Relaxed surfaces of MnCo4Ge6 (I-42m)

Miller indices refer to the conventional cell with roughly a = 6.1 Å, c = 8.7 Å. A slab's termination, or an adsorbate's site, needn't be the most stable one. Unless it was free, the lattice is the bulk crystal's, which may come from another functional.

A (112) slab (12 Co, 18 Ge and 3 Mn atoms, net moment 14 μB), relaxed in r2SCAN with the first 17 atoms held:
33
Lattice="6.0735 0 0 0 8.5946 0 0 0 22.6068" pbc="T T F"
Ge 5.927 4.297 5.659
Ge 1.476 2.075 6.637
Ge 1.476 6.519 6.637
Co 2.415 0 6.722
Ge 4.32 1.271 6.687
Ge 4.32 7.323 6.687
Co 1.537 4.297 7.478
Ge 3.762 4.297 7.619
Co 5.575 2.832 7.665
Co 5.575 5.763 7.665
Mn 0.106 0 8.184
Ge 2.768 0 8.927
Ge 1.271 2.898 9.408
Ge 1.271 5.697 9.408
Ge 4.561 2.149 9.662
Co 5.439 4.297 9.724
Ge 4.561 6.446 9.662
Co 4.586 0 10.679
Co 2.596 1.626 10.72
Co 2.596 6.969 10.72
Ge 0.798 0 10.852
Mn 3.033 4.297 11.22
Ge 5.931 4.297 11.83
Co 2.447 0 12.554
Ge 4.234 1.542 12.583
Ge 4.234 7.053 12.583
Ge 1.636 2.075 13.086
Ge 1.636 6.52 13.086
Co 1.609 4.297 13.387
Mn 0.064 0 13.507
Co 5.627 2.988 13.632
Co 5.627 5.607 13.632
Ge 3.768 4.297 14.047

A (112) slab with O added as an adsorbate (12 Co, 18 Ge, 3 Mn and 1 O atoms, net moment 14.4 μB), relaxed in r2SCAN with the first 16 atoms held:
34
Lattice="6.0735 0 0 0 8.5946 0 0 0 22.6068" pbc="T T F"
Ge 3.768 4.297 6.092
Mn 0.072 0 6.521
Co 5.622 2.979 6.493
Co 5.622 5.616 6.493
Co 1.609 4.297 6.735
Ge 1.641 2.075 6.995
Ge 1.641 6.519 6.995
Co 2.432 0 7.514
Ge 4.248 1.507 7.557
Ge 4.248 7.087 7.557
Ge 5.939 4.297 8.285
Mn 3.041 4.297 8.927
Ge 0.788 0 9.202
Co 2.571 1.572 9.397
Co 2.571 7.023 9.397
Co 4.622 0 9.567
Ge 4.551 2.156 10.448
Ge 4.551 6.438 10.448
Co 5.459 4.297 10.462
Ge 1.288 2.886 10.71
Ge 1.288 5.708 10.71
Ge 2.779 0 11.14
Mn 0.025 0 12.036
Co 5.48 2.879 12.488
Ge 3.67 4.297 12.471
Co 5.48 5.716 12.488
Co 1.459 4.297 12.591
Co 2.349 0 13.319
Ge 1.36 2.061 13.446
Ge 1.36 6.533 13.446
Ge 4.158 1.409 13.56
Ge 4.158 7.186 13.56
O 5.272 0 14.057
Ge 5.924 4.297 14.498

A (112) slab (12 Co, 18 Ge and 3 Mn atoms, net moment 14.1 μB), relaxed in r2SCAN with the first 16 atoms held:
33
Lattice="6.0735 0 0 0 8.5946 0 0 0 22.6068" pbc="T T F"
Ge 3.768 4.297 6.092
Mn 0.072 0 6.521
Co 5.622 2.979 6.493
Co 5.622 5.616 6.493
Co 1.609 4.297 6.735
Ge 1.641 2.075 6.995
Ge 1.641 6.519 6.995
Co 2.432 0 7.514
Ge 4.248 1.507 7.557
Ge 4.248 7.087 7.557
Ge 5.939 4.297 8.285
Mn 3.041 4.297 8.927
Ge 0.788 0 9.202
Co 2.571 1.572 9.397
Co 2.571 7.023 9.397
Co 4.622 0 9.567
Ge 4.55 2.173 10.429
Ge 4.55 6.422 10.429
Co 5.459 4.297 10.462
Ge 1.305 2.891 10.74
Ge 1.305 5.703 10.74
Ge 2.773 0 11.137
Mn 0.105 0 11.924
Co 5.582 2.804 12.456
Ge 3.779 4.297 12.516
Co 5.582 5.791 12.456
Co 1.541 4.297 12.643
Co 2.415 0 13.359
Ge 4.306 1.269 13.415
Ge 4.306 7.325 13.415
Ge 1.479 2.07 13.484
Ge 1.479 6.524 13.484
Ge 5.918 4.297 14.449

A (112) slab with H added as an adsorbate (12 Co, 18 Ge, 1 H and 3 Mn atoms, net moment 14.6 μB), relaxed in r2SCAN with the first 17 atoms held:
34
Lattice="6.0735 0 0 0 8.5946 0 0 0 22.6068" pbc="T T F"
Ge 5.927 4.297 5.659
Ge 1.476 2.075 6.637
Ge 1.476 6.519 6.637
Co 2.415 0 6.722
Ge 4.32 1.271 6.687
Ge 4.32 7.323 6.687
Co 1.537 4.297 7.478
Ge 3.762 4.297 7.619
Co 5.575 2.832 7.665
Co 5.575 5.763 7.665
Mn 0.106 0 8.184
Ge 2.768 0 8.927
Ge 1.271 2.898 9.408
Ge 1.271 5.697 9.408
Ge 4.561 2.149 9.662
Co 5.439 4.297 9.724
Ge 4.561 6.446 9.662
Co 4.59 0 10.69
Co 2.597 1.617 10.715
Co 2.597 6.977 10.716
Ge 0.798 0 10.858
Mn 3.033 4.297 11.193
Ge 5.905 4.297 11.828
Co 2.452 0 12.555
Ge 4.251 1.506 12.609
Ge 4.251 7.089 12.609
Ge 1.636 2.094 13.024
Ge 1.636 6.5 13.024
Co 1.587 4.297 13.418
Mn 0.13 0 13.563
Co 5.612 3 13.647
Co 5.612 5.594 13.647
Ge 3.725 4.297 13.994
H 0.333 4.297 14.517

A (112) slab with CO added as an adsorbate (1 C, 12 Co, 18 Ge, 3 Mn and 1 O atoms, net moment 14.6 μB), relaxed in r2SCAN with the first 17 atoms held:
35
Lattice="6.0735 0 0 0 8.5946 0 0 0 22.6068" pbc="T T F"
Ge 5.927 4.297 5.659
Ge 1.476 2.075 6.637
Ge 1.476 6.519 6.637
Co 2.415 0 6.722
Ge 4.32 1.271 6.687
Ge 4.32 7.323 6.687
Co 1.537 4.297 7.478
Ge 3.762 4.297 7.619
Co 5.575 2.832 7.665
Co 5.575 5.763 7.665
Mn 0.106 0 8.184
Ge 2.768 0 8.927
Ge 1.271 2.898 9.408
Ge 1.271 5.697 9.408
Ge 4.561 2.149 9.662
Co 5.439 4.297 9.724
Ge 4.561 6.446 9.662
Co 4.581 0.004 10.669
Co 2.599 1.636 10.726
Co 2.597 6.963 10.701
Ge 0.798 0.004 10.842
Mn 2.992 4.275 11.191
Ge 5.862 4.361 11.871
Ge 4.26 7.065 12.542
Co 2.453 8.58 12.529
Ge 4.273 1.473 12.604
Ge 1.647 2.077 12.987
Ge 1.698 6.467 12.957
Co 1.61 4.282 13.422
Mn 0.136 8.508 13.587
Co 5.642 2.967 13.657
Co 5.654 5.718 13.773
Ge 3.77 4.274 13.991
C 5.794 6.096 15.473
O 5.89 6.321 16.598

A (112) slab (12 Co, 18 Ge and 3 Mn atoms, net moment 14.3 μB), relaxed in r2SCAN with the first 17 atoms held:
33
Lattice="6.0735 0 0 0 8.5946 0 0 0 22.6068" pbc="T T F"
Ge 5.927 4.297 5.659
Ge 1.476 2.075 6.637
Ge 1.476 6.519 6.637
Co 2.415 0 6.722
Ge 4.32 1.271 6.687
Ge 4.32 7.323 6.687
Co 1.537 4.297 7.478
Ge 3.762 4.297 7.619
Co 5.575 2.832 7.665
Co 5.575 5.763 7.665
Mn 0.106 0 8.184
Ge 2.768 0 8.927
Ge 1.271 2.898 9.408
Ge 1.271 5.697 9.408
Ge 4.561 2.149 9.662
Co 5.439 4.297 9.724
Ge 4.561 6.446 9.662
Co 2.594 1.623 10.714
Co 2.594 6.969 10.722
Co 4.585 8.593 10.672
Ge 0.794 8.59 10.851
Mn 3.063 4.297 11.223
Ge 5.925 4.299 11.833
Co 2.437 0.001 12.546
Ge 4.229 1.521 12.588
Ge 4.249 7.093 12.588
Ge 1.646 2.092 13.05
Ge 1.641 6.53 13.096
Co 1.584 4.307 13.38
Mn 0.08 0.063 13.53
Co 5.623 2.972 13.63
Co 5.623 5.612 13.679
Ge 3.745 4.268 14.053
